Relaxed structures: Fm-3m K2O(110) on F-43m HfPdSn(110)

1 cell of K2O(110) on 1 of HfPdSn(110), with [1-10] along [1-10]; the film is strained by −0.5% and −0.5% in the plane and +0.5% along its normal. The learned potential PET-MAD placed the film on the substrate, for up to three pairs of terminations. DFT then relaxed up to 6 Å on each side of the interface, with the rest of the substrate held and the rest of the film rigid, and the same atoms of each slab alone.

The interface (10 Hf, 18 K, 9 O, 10 Pd and 10 Sn atoms), relaxed in r2SCAN+rVV10:
57
Lattice="4.4555 0 0 0 6.301 0 0 0 53.76" pbc="T T F"
Sn 2.23 6.199 6.556
Pd 0.001 1.553 6.836
Hf 2.232 3.116 6.868
Hf 0.002 0.003 8.937
Sn 0 3.163 8.988
Pd 2.227 4.73 9.012
Sn 2.228 0 11.214
Pd 0 1.575 11.214
Hf 2.228 3.151 11.214
Hf 0 0 13.442
Sn 0 3.151 13.442
Pd 2.228 4.726 13.442
Sn 2.228 0 15.67
Pd 0 1.575 15.67
Hf 2.228 3.151 15.67
Hf 0 0 17.898
Sn 0 3.151 17.898
Pd 2.228 4.726 17.898
Sn 2.228 0 20.125
Pd 0 1.575 20.125
Hf 2.228 3.151 20.125
Sn 0 3.156 22.345
Pd 2.228 4.734 22.353
Hf 0 6.3 22.37
Sn 2.228 0.063 24.564
Pd 0 1.575 24.56
Hf 2.228 3.144 24.575
Pd 2.228 4.734 26.638
Sn 0 3.136 26.832
Hf 0 6.229 26.986
K 2.228 1.724 28.948
O 0 6.298 28.94
K 2.227 4.804 29.455
K 0 1.449 31.267
O 2.227 3.02 31.488
K 0 4.499 31.479
K 2.228 1.412 33.628
O 0 6.13 33.571
K 2.227 4.574 33.705
K 0 1.408 35.89
O 2.228 2.983 35.89
K 0 4.558 35.89
K 2.228 1.408 38.141
K 2.228 4.558 38.141
O 0 6.133 38.141
K 0 1.408 40.391
O 2.228 2.983 40.391
K 0 4.558 40.391
K 2.228 1.408 42.642
K 2.228 4.558 42.642
O 0 6.133 42.642
K 4.455 1.421 44.865
K 4.455 4.546 44.862
O 2.224 2.984 44.998
O 4.453 6.135 46.922
K 2.227 1.327 47.202
K 2.232 4.646 47.198

The strained slab of Fm-3m K2O(110) alone (18 K and 9 O atoms), relaxed in r2SCAN+rVV10:
27
Lattice="4.4555 0 0 0 6.301 0 0 0 32" pbc="T T F"
K 2.225 1.349 6.951
K 2.236 4.664 6.954
O 0 6.157 7.239
O 2.227 3.006 9.154
K 0 1.446 9.288
K 0.005 4.568 9.287
K 2.228 1.424 11.489
K 2.231 4.574 11.49
O 0.001 6.15 11.548
K 0.003 1.419 13.737
O 2.231 2.994 13.737
K 0.003 4.569 13.737
K 2.231 1.419 15.987
K 2.231 4.569 15.987
O 0.003 6.144 15.987
K 0.003 1.419 18.238
O 2.231 2.994 18.238
K 0.003 4.569 18.238
K 2.231 1.419 20.488
K 2.231 4.569 20.488
O 0.003 6.144 20.488
K 0.002 1.431 22.712
K 0.002 4.557 22.709
O 2.227 2.995 22.845
O 0 6.146 24.769
K 2.231 1.338 25.049
K 2.235 4.657 25.045
